Relaxed structures: SrHf0.5Ge0.5O3/LaAlO3 on LSAT(001)

Each layer is strained to the substrate's lattice, and an alloy is one ordered cell. In a superlattice, the layers' middles were held while the interfaces relaxed.

Bulk SrHf0.5Ge0.5O3, strained in its (001) plane, started from a⁻a⁻c⁺ tilts (SrHf0.5Ge0.5O3), relaxed in r2SCAN:
{"group": "P2_1/c", "cell": {"a": 5.463, "b": 5.463, "c": 9.723, "beta": 124.18}, "sites": [["Ge", "2d", 0.5, 0, 0.5], ["Hf", "2a", 0, 0, 0], ["O", "4e", 0.2334, 0.7108, 0.0001], ["O", "4e", 0.2583, 0, 0.2586], ["O", "4e", 0.2893, 0.2333, 0.0001], ["Sr", "4e", 0.25, 0, 0.75]]}

Bulk SrHf0.5Ge0.5O3, strained in its (001) plane, started from a⁻a⁻c⁻ tilts (SrHf0.5Ge0.5O3), relaxed in r2SCAN:
{"group": "I4/m", "cell": {"a": 5.463, "c": 8.043}, "sites": [["Ge", "2b", 0, 0, 0.5], ["Hf", "2a", 0, 0, 0], ["O", "4e", 0, 0, 0.2586], ["O", "8h", 0.2049, 0.7275, 0.5], ["Sr", "4d", 0, 0.5, 0.25]]}

A superlattice of the two layers (11 Al, 7 Ge, 6 Hf, 11 La, 72 O and 13 Sr atoms), relaxed in r2SCAN:
120
Lattice="5.463 0 0 0 5.463 0 0.0005 -0.0001 46.6814" pbc="T T T"
O 4.059 1.353 0.094
O 4.104 4.06 0.093
O 2.562 2.73 1.832
La 5.46 2.73 1.824
O 0.158 5.457 1.819
La 2.712 5.462 1.824
O 4.109 1.382 3.575
O 4.076 4.108 3.577
Al 2.745 2.73 3.732
Al 5.448 5.461 3.702
O 1.383 1.35 3.84
O 1.351 4.076 3.842
O 5.246 0 5.587
La 0.002 2.728 5.589
O 2.948 2.73 5.596
La 2.731 5.46 5.588
O 1.365 1.366 7.308
O 1.366 4.098 7.308
Al 0 0 7.469
Al 2.732 2.732 7.469
O 4.097 1.365 7.631
O 4.098 4.097 7.631
O 0.233 0 9.337
La 2.73 0 9.337
La 0.002 2.731 9.337
O 2.499 2.732 9.337
O 4.097 1.365 11.043
O 4.098 4.097 11.043
Al 0 0 11.204
Al 2.732 2.732 11.204
O 1.365 1.366 11.365
O 1.366 4.098 11.365
La 2.733 0 13.072
O 5.23 0 13.072
O 2.964 2.731 13.072
La 5.461 2.732 13.072
O 1.351 1.38 14.784
O 1.376 4.111 14.787
Al 5.455 0.002 14.935
Al 2.738 2.733 14.938
O 4.081 1.352 15.084
O 4.106 4.089 15.083
O 0.194 0.003 16.798
La 2.729 0.006 16.819
La 0.008 2.737 16.794
O 2.537 2.731 16.797
O 4.071 4.114 18.55
O 4.134 1.418 18.566
Al 0.01 0.004 18.656
Al 2.711 2.736 18.671
O 1.371 1.366 18.768
O 1.31 4.044 18.772
La 5.442 2.741 20.437
Sr 2.731 0.013 20.487
O 5.35 5.453 20.536
O 2.882 2.737 20.614
O 1.205 1.656 22.452
Ge 2.743 2.731 22.532
O 1.636 4.238 22.504
O 3.829 1.218 22.62
O 4.271 3.806 22.604
Hf 5.459 5.461 22.572
O 2.672 2.728 24.488
O 0.054 0.005 24.649
Sr 0.006 2.721 24.579
Sr 2.734 5.449 24.583
O 1.493 1.115 26.603
O 4.341 1.479 26.56
Hf 2.73 2.725 26.575
O 1.125 3.971 26.599
O 3.984 4.331 26.552
Ge 0.007 5.458 26.583
O 5.447 5.46 28.516
Sr 0 2.726 28.59
Sr 2.736 5.455 28.59
O 2.743 2.732 28.654
Hf 0 0 30.595
O 3.851 1.243 30.595
O 1.243 1.612 30.595
Ge 2.732 2.731 30.595
O 4.22 3.851 30.595
O 1.612 4.22 30.595
O 2.732 2.731 32.537
Sr 2.732 0 32.606
Sr 0 2.731 32.606
O 0 0 32.675
Ge 0 0 34.617
O 1.489 1.12 34.617
O 4.344 1.489 34.616
Hf 2.732 2.731 34.617
O 1.12 3.974 34.617
O 3.974 4.343 34.616
O 0 0 36.558
Sr 2.732 0 36.627
Sr 0 2.731 36.627
O 2.732 2.731 36.697
O 1.234 1.622 38.641
Ge 2.727 2.733 38.646
O 1.619 4.227 38.641
Hf 0.002 0.001 38.663
O 3.844 1.24 38.662
O 4.221 3.847 38.662
O 2.702 2.73 40.605
Sr 2.729 0.004 40.681
Sr 5.461 2.737 40.681
O 0.034 5.459 40.744
O 1.475 1.128 42.746
O 4.334 1.48 42.665
Hf 2.734 2.73 42.673
O 1.126 3.982 42.744
O 3.977 4.336 42.663
Ge 5.455 5.462 42.746
Sr 0.001 2.72 44.733
Sr 2.73 5.456 44.734
O 5.376 5.461 44.697
O 2.821 2.728 44.763
O 1.352 1.399 46.599
Ge 2.715 2.728 46.616
O 1.4 4.106 46.597
Al 0.016 5.457 46.584
